Relaxed structures from a DFT study of the reaction N-H* + SiMe3(NHSiMe3) → N-SiMe2(NHSiMe3)* + CH4 (first ligand exchange) on β-Si3N4(0001) with 6.0 NH2 and 6.0 NH per nm²

They can include metastable forms, forms that only their symmetry keeps from distorting, and reference structures, such as a clean host or a free molecule. Many lattices were held, and may come from another functional. Learned potentials proposed many of the starting structures, and made any amorphous part.

A slab (6 C, 64 H, 70 N and 47 Si atoms), relaxed in r2SCAN+rVV10 with the first 60 atoms held:
187
Lattice="13.1581 0 0 -6.5791 11.3953 0 0 0 27.5" pbc="T T F"
H 10.907 0.976 6
H 6.859 1.361 6
H 1.971 1.461 6
H 4.328 4.775 6
H 0.28 5.159 6
H 8.55 5.26 6
H -2.251 8.573 6
H 6.859 8.958 6
H 1.971 9.058 6
H 4.546 1.866 6.36
H -0.657 2.727 6.36
H 9.268 3.005 6.359
H -2.033 5.664 6.36
H 5.922 6.525 6.36
H 2.69 6.803 6.359
H 4.546 9.463 6.36
H -0.657 10.323 6.36
H -3.89 10.602 6.359
N 8.772 0 7.197
Si 10.487 0.212 7.197
Si 7.731 1.378 7.197
Si 1.52 2.207 7.197
N -0.203 2.392 7.197
N 4.609 2.426 7.197
N 8.752 2.779 7.197
N 2.193 3.798 7.197
Si 3.908 4.011 7.197
Si 1.152 5.177 7.197
Si 8.099 6.006 7.197
N -1.97 6.225 7.197
N 6.376 6.19 7.197
N 2.173 6.577 7.197
N -4.386 7.597 7.197
Si -2.672 7.809 7.197
Si 7.731 8.975 7.197
Si 1.52 9.804 7.197
N -0.203 9.989 7.197
N 4.609 10.023 7.197
N -4.406 10.375 7.197
N 4.386 0 8.649
N 10.985 1.02 8.649
N 1.97 1.372 8.649
N 6.782 1.406 8.649
Si 5.059 1.591 8.649
Si -1.152 2.42 8.649
Si 9.251 3.586 8.649
N -2.193 3.798 8.649
N 4.406 4.818 8.649
N 0.203 5.205 8.649
N 8.549 5.171 8.649
Si -1.52 5.39 8.649
Si 5.427 6.218 8.649
Si 2.672 7.384 8.649
N 4.386 7.597 8.649
N -2.173 8.617 8.649
N 1.97 8.969 8.649
N 6.782 9.003 8.649
Si 5.059 9.188 8.649
Si -1.152 10.017 8.649
Si -3.908 11.183 8.649
N 8.772 0 10.135
Si 10.493 0.2 10.102
Si 7.738 1.391 10.102
Si 1.505 2.207 10.102
N -0.219 2.391 10.094
N 4.617 2.413 10.093
N 8.76 2.792 10.094
N 2.193 3.798 10.131
Si 3.914 3.998 10.101
Si 1.159 5.189 10.101
Si 8.086 6.007 10.102
N -1.962 6.212 10.094
N 6.361 6.191 10.094
N 2.181 6.59 10.094
N -4.386 7.598 10.134
Si -2.665 7.798 10.102
Si 7.737 8.988 10.102
Si 1.506 9.804 10.102
N -0.219 9.988 10.094
N 4.617 10.01 10.095
N -4.4 10.39 10.094
N 4.385 -0.001 11.645
N 10.991 1.002 11.556
N 1.951 1.375 11.556
N 6.795 1.421 11.556
Si 5.075 1.585 11.554
Si -1.163 2.409 11.555
Si 9.246 3.602 11.556
N -2.193 3.798 11.646
N 4.413 4.801 11.554
N 0.215 5.221 11.555
N 8.531 5.174 11.555
Si -1.505 5.386 11.555
Si 5.417 6.207 11.555
Si 2.668 7.399 11.554
N 4.386 7.597 11.647
N -2.165 8.599 11.557
N 1.951 8.972 11.557
N 6.794 9.019 11.557
Si 5.074 9.185 11.557
Si -1.163 10.006 11.556
Si -3.912 11.198 11.556
N -0.155 2.426 12.934
N 4.553 2.447 12.932
N 8.755 2.725 12.937
N -2.021 6.249 12.937
N 6.423 6.223 12.935
N 2.183 6.514 12.936
N -0.157 10.027 12.938
N 4.554 10.049 12.938
N -4.403 10.321 12.939
Si 10.475 0.231 13.021
Si 7.72 1.367 13.022
Si 1.537 2.209 13.019
Si 3.898 4.022 13.014
Si 1.143 5.158 13.016
Si 8.117 6.008 13.018
Si -2.681 7.824 13.019
Si 7.725 8.959 13.018
Si 1.537 9.81 13.017
N 8.771 0.004 13.194
N 2.194 3.799 13.183
N -4.386 7.597 13.182
H 4.128 1.813 13.611
H 9.516 2.677 13.617
H -0.492 3.111 13.613
H -2.444 5.615 13.616
H 2.957 6.446 13.6
H 6.085 6.903 13.618
H 4.13 9.416 13.617
H -3.644 10.272 13.62
H -0.489 10.721 13.611
N 10.932 1.143 14.414
N 6.707 1.305 14.418
N 2.096 1.378 14.426
N 4.356 4.922 14.417
N 0.136 5.092 14.417
N 8.675 5.175 14.425
N -2.239 8.729 14.423
N 2.088 8.948 14.414
N 6.714 8.896 14.422
H 11.913 1.356 14.53
H 6.025 2.044 14.525
H 5.341 5.125 14.525
H -0.541 5.833 14.542
H 1.79 7.98 14.458
H -1.261 8.961 14.535
H 6.049 9.652 14.52
H 1.786 0.425 14.562
H 8.366 4.221 14.557
H 10.506 0.856 15.284
H 7.184 1.107 15.288
H 2.036 1.915 15.282
H 3.953 4.579 15.279
H 0.627 4.889 15.277
H 8.608 5.709 15.281
H -2.638 8.39 15.289
H 7.216 8.735 15.286
H 1.904 9.417 15.293
H 2.468 5.992 16.142
H 2.216 11.381 16.088
H 0.106 7.943 16.332
H 5.244 10.564 16.537
H 3.494 8.432 16.712
C 8.707 0.081 17.177
C 2.389 5.865 17.227
H 8.902 1.127 17.436
H 1.669 5.064 17.426
C 0.138 7.894 17.425
H 1.086 11.256 17.439
H 3.367 5.54 17.597
N 3.032 8.661 17.589
C 5.057 10.75 17.6
H -0.594 7.145 17.744
H 11.849 0.412 17.788
H -0.195 8.865 17.809
Si 1.859 7.465 18.033
Si 3.302 10.304 18.059
H 5.774 10.154 18.173
C 1.802 7.24 19.886
C 3.032 10.51 19.895
H 1.164 6.385 20.134
H 9.887 0.13 20.198
H 1.984 10.366 20.173
H 2.798 7.043 20.292
H 1.395 8.109 20.408
H 3.634 9.809 20.479

A slab (45 H, 69 N and 45 Si atoms), relaxed in r2SCAN+rVV10 with the first 60 atoms held:
159
Lattice="13.1581 0 0 -6.5791 11.3953 0 0 0 27.5" pbc="T T F"
H 10.907 0.976 6
H 6.859 1.361 6
H 1.971 1.461 6
H 4.328 4.775 6
H 0.28 5.159 6
H 8.55 5.26 6
H -2.251 8.573 6
H 6.859 8.958 6
H 1.971 9.058 6
H 4.546 1.866 6.36
H -0.657 2.727 6.36
H 9.268 3.005 6.359
H -2.033 5.664 6.36
H 5.922 6.525 6.36
H 2.69 6.803 6.359
H 4.546 9.463 6.36
H -0.657 10.323 6.36
H -3.89 10.602 6.359
N 8.772 0 7.197
Si 10.487 0.212 7.197
Si 7.731 1.378 7.197
Si 1.52 2.207 7.197
N -0.203 2.392 7.197
N 4.609 2.426 7.197
N 8.752 2.779 7.197
N 2.193 3.798 7.197
Si 3.908 4.011 7.197
Si 1.152 5.177 7.197
Si 8.099 6.006 7.197
N -1.97 6.225 7.197
N 6.376 6.19 7.197
N 2.173 6.577 7.197
N -4.386 7.597 7.197
Si -2.672 7.809 7.197
Si 7.731 8.975 7.197
Si 1.52 9.804 7.197
N -0.203 9.989 7.197
N 4.609 10.023 7.197
N -4.406 10.375 7.197
N 4.386 0 8.649
N 10.985 1.02 8.649
N 1.97 1.372 8.649
N 6.782 1.406 8.649
Si 5.059 1.591 8.649
Si -1.152 2.42 8.649
Si 9.251 3.586 8.649
N -2.193 3.798 8.649
N 4.406 4.818 8.649
N 0.203 5.205 8.649
N 8.549 5.171 8.649
Si -1.52 5.39 8.649
Si 5.427 6.218 8.649
Si 2.672 7.384 8.649
N 4.386 7.597 8.649
N -2.173 8.617 8.649
N 1.97 8.969 8.649
N 6.782 9.003 8.649
Si 5.059 9.188 8.649
Si -1.152 10.017 8.649
Si -3.908 11.183 8.649
N 8.772 0 10.131
Si 10.493 0.2 10.102
Si 7.738 1.39 10.101
Si 1.505 2.207 10.102
N -0.219 2.391 10.094
N 4.617 2.413 10.094
N 8.76 2.792 10.094
N 2.193 3.798 10.132
Si 3.914 3.998 10.101
Si 1.159 5.189 10.101
Si 8.085 6.007 10.101
N -1.962 6.212 10.094
N 6.36 6.19 10.094
N 2.181 6.59 10.094
N -4.386 7.597 10.132
Si -2.665 7.798 10.102
Si 7.738 8.987 10.102
Si 1.506 9.805 10.101
N -0.219 9.989 10.094
N 4.618 10.01 10.095
N -4.399 10.389 10.094
N 4.386 0 11.647
N 10.991 1.002 11.556
N 1.951 1.375 11.555
N 6.795 1.42 11.555
Si 5.075 1.587 11.556
Si -1.163 2.408 11.556
Si 9.246 3.602 11.556
N -2.193 3.798 11.647
N 4.411 4.801 11.555
N 0.215 5.218 11.555
N 8.531 5.174 11.555
Si -1.505 5.385 11.555
Si 5.416 6.206 11.555
Si 2.667 7.4 11.555
N 4.386 7.597 11.647
N -2.167 8.6 11.556
N 1.952 8.972 11.555
N 6.794 9.017 11.556
Si 5.075 9.184 11.556
Si -1.163 10.006 11.555
Si -3.912 11.198 11.556
N -0.158 2.423 12.938
N 4.561 2.452 12.937
N 8.754 2.725 12.937
N 6.422 6.219 12.937
N -2.018 6.25 12.937
N 2.175 6.523 12.937
N -0.158 10.018 12.937
N 4.56 10.047 12.937
N -4.403 10.321 12.938
Si 10.476 0.226 13.018
Si 7.724 1.363 13.017
Si 1.537 2.21 13.017
Si 3.897 4.025 13.017
Si 1.145 5.162 13.017
Si 8.116 6.008 13.017
Si -2.682 7.823 13.017
Si 7.724 8.96 13.017
Si 1.537 9.806 13.017
N 8.772 0 13.181
N 2.193 3.799 13.18
N -4.386 7.597 13.18
H 4.137 1.818 13.617
H 9.513 2.676 13.618
H -0.492 3.111 13.615
H -2.441 5.617 13.617
H 2.936 6.473 13.617
H 6.084 6.901 13.618
H 4.136 9.413 13.617
H -3.643 10.27 13.617
H -0.494 10.702 13.617
N 10.919 1.132 14.422
N 6.721 1.293 14.423
N 2.1 1.376 14.422
N 4.339 4.928 14.423
N 0.142 5.09 14.422
N 8.678 5.175 14.424
N -2.241 8.726 14.424
N 6.72 8.888 14.423
N 2.098 8.972 14.423
H 1.792 0.42 14.546
H 11.9 1.348 14.538
H 1.79 8.017 14.549
H 6.048 2.037 14.553
H 8.367 4.222 14.556
H 5.32 5.135 14.554
H -0.531 5.834 14.552
H -1.26 8.935 14.551
H 6.048 9.633 14.55
H 10.507 0.796 15.283
H 7.213 1.081 15.281
H 2.024 1.905 15.281
H 3.91 4.602 15.28
H 0.636 4.881 15.28
H 8.609 5.71 15.28
H -2.666 8.396 15.281
H 7.217 8.685 15.281
H 2.027 9.503 15.281

A slab (5 C, 60 H, 70 N and 47 Si atoms), relaxed in r2SCAN+rVV10 with the first 60 atoms held:
182
Lattice="13.1581 0 0 -6.5791 11.3953 0 0 0 27.5" pbc="T T F"
H 10.907 0.976 6
H 6.859 1.361 6
H 1.971 1.461 6
H 4.328 4.775 6
H 0.28 5.159 6
H 8.55 5.26 6
H -2.251 8.573 6
H 6.859 8.958 6
H 1.971 9.058 6
H 4.546 1.866 6.36
H -0.657 2.727 6.36
H 9.269 3.005 6.359
H -2.033 5.664 6.36
H 5.922 6.525 6.36
H 2.689 6.803 6.359
H 4.546 9.463 6.36
H -0.657 10.323 6.36
H -3.89 10.602 6.359
N 8.772 0 7.197
Si 10.487 0.212 7.197
Si 7.731 1.379 7.197
Si 1.52 2.207 7.197
N -0.203 2.392 7.197
N 4.609 2.426 7.197
N 8.752 2.779 7.197
N 2.193 3.798 7.197
Si 3.908 4.011 7.197
Si 1.152 5.177 7.197
Si 8.099 6.006 7.197
N -1.97 6.225 7.197
N 6.376 6.191 7.197
N 2.173 6.577 7.197
N -4.386 7.597 7.197
Si -2.672 7.809 7.197
Si 7.731 8.975 7.197
Si 1.52 9.804 7.197
N -0.203 9.989 7.197
N 4.609 10.023 7.197
N -4.406 10.375 7.197
N 4.386 0 8.649
N 10.985 1.02 8.649
N 1.97 1.372 8.649
N 6.783 1.406 8.649
Si 5.059 1.591 8.649
Si -1.152 2.42 8.649
Si 9.251 3.586 8.649
N -2.193 3.799 8.649
N 4.406 4.818 8.649
N 0.203 5.205 8.649
N 8.549 5.171 8.649
Si -1.52 5.389 8.649
Si 5.427 6.218 8.649
Si 2.672 7.384 8.649
N 4.386 7.597 8.649
N -2.173 8.617 8.649
N 1.97 8.969 8.649
N 6.782 9.003 8.649
Si 5.059 9.188 8.649
Si -1.152 10.017 8.649
Si -3.908 11.183 8.649
Si 10.493 0.2 10.102
Si 7.739 1.39 10.102
Si 1.505 2.208 10.101
N -0.22 2.392 10.094
N 4.617 2.413 10.093
N 8.762 2.791 10.095
N 2.192 3.799 10.133
Si 3.914 3.998 10.1
Si 1.158 5.189 10.101
Si 8.086 6.006 10.102
N -1.962 6.211 10.094
N 6.361 6.19 10.093
N 2.181 6.591 10.093
N -4.386 7.597 10.133
Si -2.665 7.797 10.101
Si 7.738 8.987 10.101
Si 1.505 9.802 10.106
N -0.219 9.988 10.092
N 4.617 10.009 10.094
N -4.4 10.389 10.093
N 2.193 11.393 10.139
N 4.384 0.002 11.639
N 10.993 0.999 11.558
N 1.948 1.375 11.555
N 6.797 1.424 11.554
Si 5.077 1.586 11.553
Si -1.164 2.41 11.554
Si 9.244 3.6 11.559
N 10.963 3.798 11.646
N 4.414 4.799 11.555
N 0.215 5.224 11.556
N 8.529 5.173 11.557
Si -1.507 5.386 11.556
Si 5.419 6.205 11.554
Si 2.671 7.4 11.551
N 4.388 7.595 11.642
N -2.167 8.6 11.555
N 1.943 8.968 11.566
N 6.795 9.019 11.556
Si 5.076 9.181 11.553
Si -1.166 10.008 11.551
Si -3.912 11.199 11.554
N -0.154 2.437 12.932
N 4.554 2.448 12.931
N 8.754 2.72 12.94
N -2.02 6.25 12.937
N 6.422 6.223 12.938
N 2.203 6.503 12.933
N -0.163 10.036 12.929
N 4.545 10.039 12.931
N -4.4 10.322 12.936
Si 10.48 0.225 13.022
Si 7.715 1.366 13.024
Si 1.538 2.209 13.017
Si 3.899 4.02 13.014
Si 1.146 5.156 13.016
Si 8.117 6.008 13.021
Si -2.681 7.825 13.018
Si 7.726 8.962 13.018
Si 1.525 9.806 13.035
N 8.77 0.002 13.208
N 2.195 3.797 13.181
N -4.386 7.598 13.182
H 4.129 1.813 13.609
H 9.506 2.676 13.629
H -0.487 3.126 13.608
H -2.441 5.617 13.619
H 2.997 6.388 13.571
H 6.084 6.907 13.617
H 4.15 9.401 13.621
H -3.641 10.275 13.618
H -0.515 10.712 13.608
H 1.882 7.91 14.2
N 10.965 1.115 14.417
N 6.696 1.304 14.406
N 2.097 1.375 14.422
H 11.945 1.369 14.448
N 4.338 4.928 14.42
N 0.146 5.102 14.422
N 8.678 5.174 14.424
N -2.229 8.725 14.422
N 1.991 8.906 14.419
N 6.719 8.902 14.421
H 5.319 5.143 14.545
H -0.525 5.848 14.55
H -1.242 8.919 14.538
H 1.79 0.42 14.552
H 6.014 2.031 14.558
H 8.368 4.221 14.556
H 6.071 9.668 14.552
H 10.666 0.713 15.299
H 7.042 0.892 15.26
H 2.03 1.906 15.281
H 3.921 4.591 15.278
H 0.638 4.894 15.281
H 8.627 5.703 15.285
H -2.636 8.383 15.284
H 7.208 8.682 15.279
H 2.232 11.382 15.41
Si 2.123 9.203 16.107
H 4.553 8.744 16.269
N 2.207 10.918 16.317
H 8.739 2.628 16.411
H 3.616 7.271 16.5
C 3.653 8.34 16.743
H -0.273 9.007 16.735
H 0.534 7.434 16.814
C 0.651 8.502 17.031
H 10.3 2.252 17.136
C 9.221 2.235 17.313
H 6.172 1.141 17.407
Si 8.576 0.526 17.71
H 3.767 8.435 17.827
H 9.004 2.928 18.133
H 0.756 8.605 18.116
C 6.772 0.68 18.198
H -0.244 11.095 18.411
H 3.989 11.054 18.916
H 6.659 1.296 19.097
C 2.925 11.165 19.145
H 2.535 10.174 19.398
H 9.414 0.391 20.042

A slab (5 C, 60 H, 70 N and 47 Si atoms), relaxed in r2SCAN+rVV10 with the first 60 atoms held:
182
Lattice="13.1581 0 0 -6.5791 11.3953 0 0 0 27.5" pbc="T T F"
H 10.907 0.976 6
H 6.859 1.361 6
H 1.971 1.461 6
H 4.328 4.775 6
H 0.28 5.159 6
H 8.55 5.26 6
H -2.251 8.573 6
H 6.859 8.958 6
H 1.971 9.058 6
H 4.546 1.866 6.36
H -0.657 2.727 6.36
H 9.269 3.005 6.359
H -2.033 5.664 6.36
H 5.922 6.525 6.36
H 2.689 6.803 6.359
H 4.546 9.463 6.36
H -0.657 10.323 6.36
H -3.89 10.602 6.359
N 8.772 0 7.197
Si 10.487 0.212 7.197
Si 7.731 1.379 7.197
Si 1.52 2.207 7.197
N -0.203 2.392 7.197
N 4.609 2.426 7.197
N 8.752 2.779 7.197
N 2.193 3.798 7.197
Si 3.908 4.011 7.197
Si 1.152 5.177 7.197
Si 8.099 6.006 7.197
N -1.97 6.225 7.197
N 6.376 6.191 7.197
N 2.173 6.577 7.197
N -4.386 7.597 7.197
Si -2.672 7.809 7.197
Si 7.731 8.975 7.197
Si 1.52 9.804 7.197
N -0.203 9.989 7.197
N 4.609 10.023 7.197
N -4.406 10.375 7.197
N 4.386 0 8.649
N 10.985 1.02 8.649
N 1.97 1.372 8.649
N 6.783 1.406 8.649
Si 5.059 1.591 8.649
Si -1.152 2.42 8.649
Si 9.251 3.586 8.649
N -2.193 3.799 8.649
N 4.406 4.818 8.649
N 0.203 5.205 8.649
N 8.549 5.171 8.649
Si -1.52 5.389 8.649
Si 5.427 6.218 8.649
Si 2.672 7.384 8.649
N 4.386 7.597 8.649
N -2.173 8.617 8.649
N 1.97 8.969 8.649
N 6.782 9.003 8.649
Si 5.059 9.188 8.649
Si -1.152 10.017 8.649
Si -3.908 11.183 8.649
Si 10.493 0.2 10.101
Si 7.739 1.39 10.103
Si 1.505 2.208 10.101
N -0.219 2.393 10.093
N 4.618 2.413 10.093
N 8.761 2.791 10.095
N 2.193 3.799 10.134
Si 3.914 3.998 10.101
Si 1.159 5.189 10.101
Si 8.086 6.006 10.102
N -1.962 6.212 10.094
N 6.361 6.189 10.093
N 2.181 6.591 10.092
N -4.386 7.597 10.133
Si -2.665 7.798 10.101
Si 7.738 8.987 10.102
Si 1.505 9.802 10.106
N -0.219 9.988 10.092
N 4.617 10.009 10.094
N -4.4 10.389 10.093
N 2.194 11.393 10.138
N 4.383 0.002 11.639
N 10.995 1.001 11.556
N 1.948 1.374 11.555
N 6.797 1.423 11.556
Si 5.077 1.586 11.554
Si -1.163 2.412 11.553
Si 9.244 3.6 11.559
N 10.963 3.799 11.646
N 4.415 4.799 11.555
N 0.215 5.225 11.556
N 8.528 5.173 11.558
Si -1.506 5.387 11.556
Si 5.419 6.204 11.554
Si 2.671 7.4 11.55
N 4.388 7.594 11.641
N -2.167 8.6 11.554
N 1.943 8.968 11.565
N 6.794 9.02 11.556
Si 5.075 9.18 11.552
Si -1.166 10.008 11.551
Si -3.913 11.199 11.554
N -0.153 2.443 12.93
N 4.557 2.448 12.933
N 8.755 2.719 12.94
N -2.022 6.25 12.936
N 6.421 6.223 12.937
N 2.203 6.504 12.933
N -0.164 10.039 12.928
N 4.543 10.036 12.931
N -4.4 10.32 12.937
Si 10.481 0.224 13.017
Si 7.716 1.364 13.027
Si 1.539 2.21 13.017
Si 3.9 4.02 13.016
Si 1.147 5.157 13.016
Si 8.116 6.007 13.021
Si -2.682 7.825 13.018
Si 7.725 8.961 13.018
Si 1.524 9.807 13.033
N 8.773 0.001 13.204
N 2.196 3.797 13.181
N -4.387 7.597 13.182
H 4.142 1.814 13.617
H 9.503 2.684 13.634
H -0.483 3.137 13.603
H -2.441 5.616 13.619
H 2.994 6.395 13.575
H 6.084 6.908 13.616
H 4.136 9.399 13.616
H -3.639 10.27 13.616
H -0.511 10.716 13.609
H 1.858 7.912 14.204
N 10.981 1.11 14.414
N 6.701 1.291 14.415
N 2.092 1.373 14.422
H 11.959 1.377 14.406
N 4.34 4.928 14.42
N 0.146 5.106 14.422
N 8.673 5.173 14.428
N -2.23 8.726 14.42
N 1.985 8.907 14.419
N 6.716 8.9 14.421
H 1.79 0.416 14.543
H 5.32 5.15 14.539
H -0.528 5.851 14.541
H -1.245 8.926 14.534
H 6.057 9.659 14.542
H 6.033 2.033 14.563
H 8.35 4.225 14.57
H 10.756 0.635 15.281
H 7.111 0.96 15.278
H 2.01 1.899 15.283
H 3.934 4.586 15.282
H 0.638 4.908 15.284
H 8.619 5.71 15.284
H -2.633 8.386 15.284
H 7.211 8.704 15.282
H 2.301 11.37 15.408
Si 2.064 9.204 16.112
H 4.435 8.509 16.323
N 2.279 10.907 16.316
H 9.266 2.582 16.405
H 3.349 7.156 16.636
H 0.25 7.605 16.65
H -0.341 9.273 16.716
C 3.496 8.228 16.812
C 0.503 8.623 16.968
H 7.68 2.372 17.165
C 8.756 2.25 17.316
H 11.666 0.846 17.355
Si 9.218 0.48 17.703
H 3.615 8.372 17.892
C 11.039 0.424 18.146
H 9.059 2.921 18.126
H 0.602 8.615 18.058
H 4.792 10.791 18.319
H 0.602 11.225 18.973
H 11.239 0.994 19.059
C 1.678 11.223 19.166
H 1.97 10.197 19.411
H 8.443 0.439 20.055

A slab (5 C, 60 H, 70 N and 47 Si atoms), relaxed in r2SCAN+rVV10 with the first 60 atoms held:
182
Lattice="13.1581 0 0 -6.5791 11.3953 0 0 0 27.5" pbc="T T F"
H 10.907 0.976 6
H 6.859 1.361 6
H 1.971 1.461 6
H 4.328 4.775 6
H 0.28 5.159 6
H 8.55 5.26 6
H -2.251 8.573 6
H 6.859 8.958 6
H 1.971 9.058 6
H 4.546 1.866 6.36
H -0.657 2.727 6.36
H 9.269 3.005 6.359
H -2.033 5.664 6.36
H 5.922 6.525 6.36
H 2.689 6.803 6.359
H 4.546 9.463 6.36
H -0.657 10.323 6.36
H -3.89 10.602 6.359
N 8.772 0 7.197
Si 10.487 0.212 7.197
Si 7.731 1.379 7.197
Si 1.52 2.207 7.197
N -0.203 2.392 7.197
N 4.609 2.426 7.197
N 8.752 2.779 7.197
N 2.193 3.798 7.197
Si 3.908 4.011 7.197
Si 1.152 5.177 7.197
Si 8.099 6.006 7.197
N -1.97 6.225 7.197
N 6.376 6.191 7.197
N 2.173 6.577 7.197
N -4.386 7.597 7.197
Si -2.672 7.809 7.197
Si 7.731 8.975 7.197
Si 1.52 9.804 7.197
N -0.203 9.989 7.197
N 4.609 10.023 7.197
N -4.406 10.375 7.197
N 4.386 0 8.649
N 10.985 1.02 8.649
N 1.97 1.372 8.649
N 6.783 1.406 8.649
Si 5.059 1.591 8.649
Si -1.152 2.42 8.649
Si 9.251 3.586 8.649
N -2.193 3.799 8.649
N 4.406 4.818 8.649
N 0.203 5.205 8.649
N 8.549 5.171 8.649
Si -1.52 5.389 8.649
Si 5.427 6.218 8.649
Si 2.672 7.384 8.649
N 4.386 7.597 8.649
N -2.173 8.617 8.649
N 1.97 8.969 8.649
N 6.782 9.003 8.649
Si 5.059 9.188 8.649
Si -1.152 10.017 8.649
Si -3.908 11.183 8.649
Si 10.493 0.199 10.101
Si 7.739 1.388 10.1
Si 1.505 2.207 10.102
N -0.219 2.39 10.095
N 4.617 2.414 10.093
N 8.761 2.79 10.092
N 2.193 3.799 10.132
Si 3.914 3.999 10.101
Si 1.159 5.189 10.101
Si 8.086 6.007 10.101
N -1.962 6.211 10.094
N 6.361 6.191 10.094
N 2.182 6.59 10.093
N -4.385 7.598 10.132
Si -2.664 7.797 10.102
Si 7.738 8.988 10.102
Si 1.505 9.801 10.106
N -0.219 9.988 10.093
N 4.618 10.009 10.096
N -4.399 10.389 10.094
N 2.193 11.392 10.132
N 6.795 1.42 11.55
N 4.384 0.003 11.64
N 10.99 0.999 11.555
N 1.951 1.374 11.555
Si 5.077 1.587 11.553
Si -1.163 2.405 11.557
Si 9.245 3.6 11.553
N 10.965 3.795 11.646
N 4.413 4.801 11.555
N 0.215 5.218 11.554
N 8.532 5.174 11.554
Si -1.505 5.382 11.554
Si 5.419 6.207 11.556
Si 2.669 7.4 11.553
N -2.165 8.6 11.555
N 1.942 8.968 11.566
N 6.796 9.019 11.558
Si 5.077 9.187 11.558
Si -1.165 10.01 11.552
Si -3.912 11.199 11.554
N 4.388 7.599 11.65
N -0.156 2.417 12.938
N 4.572 2.451 12.937
N 8.748 2.728 12.934
N -2.019 6.247 12.935
N 6.424 6.221 12.937
N 2.199 6.498 12.932
N -0.165 10.041 12.932
N 4.561 10.054 12.942
N -4.399 10.321 12.937
Si 10.47 0.233 13.021
Si 7.719 1.365 13.015
Si 1.538 2.202 13.02
Si 3.901 4.018 13.015
Si 1.145 5.147 13.014
Si 8.12 6.006 13.018
Si -2.678 7.822 13.016
Si 7.729 8.96 13.018
Si 1.526 9.814 13.033
N 8.769 0.002 13.179
N 2.197 3.791 13.179
N -4.382 7.596 13.181
H 4.17 1.817 13.629
H 9.511 2.675 13.612
H -0.496 3.094 13.623
H -2.442 5.614 13.616
H 2.987 6.392 13.576
H 6.09 6.907 13.616
H 4.173 9.416 13.635
H -3.642 10.28 13.622
H -0.509 10.729 13.603
H 1.832 7.902 14.185
N 10.893 1.154 14.415
N 6.73 1.291 14.426
N 2.102 1.373 14.427
N 4.337 4.931 14.421
N 0.141 5.09 14.418
N 8.681 5.172 14.423
N -2.22 8.717 14.426
N 1.961 8.893 14.416
N 6.727 8.889 14.426
H 8.376 4.217 14.55
H 5.319 5.142 14.543
H -0.531 5.839 14.526
H -1.229 8.901 14.526
H 1.788 0.421 14.564
H 11.862 1.371 14.595
H 6.103 2.06 14.618
H 6.075 9.648 14.568
H 7.228 0.969 15.248
H 10.375 0.949 15.258
H 2.034 1.911 15.281
H 3.922 4.591 15.279
H 0.646 4.929 15.28
H 8.615 5.702 15.283
H -2.615 8.351 15.284
H 7.228 8.676 15.279
Si 2.135 9.15 16.102
H 4.303 10.403 16.081
H 0.204 10.443 16.205
H 4.524 8.67 16.326
H 2.28 6.709 16.516
C 3.898 9.528 16.598
N 1.126 10.458 16.63
H 0.617 7.281 16.715
H 8.995 1.991 16.93
C 1.666 7.528 16.911
H 5.913 1.531 17.263
H 10.149 0.879 17.684
H 4.011 9.689 17.675
C 9.171 1.356 17.806
Si 7.805 0.095 18.02
H 1.807 7.561 17.996
C 6.167 0.982 18.176
H 5.353 0.279 18.377
H 9.239 2.014 18.679
H 6.192 1.702 18.999
H 2.485 9.944 19.52
C 1.552 10.512 19.582
H 0.745 9.797 19.769
H 1.628 11.17 20.454
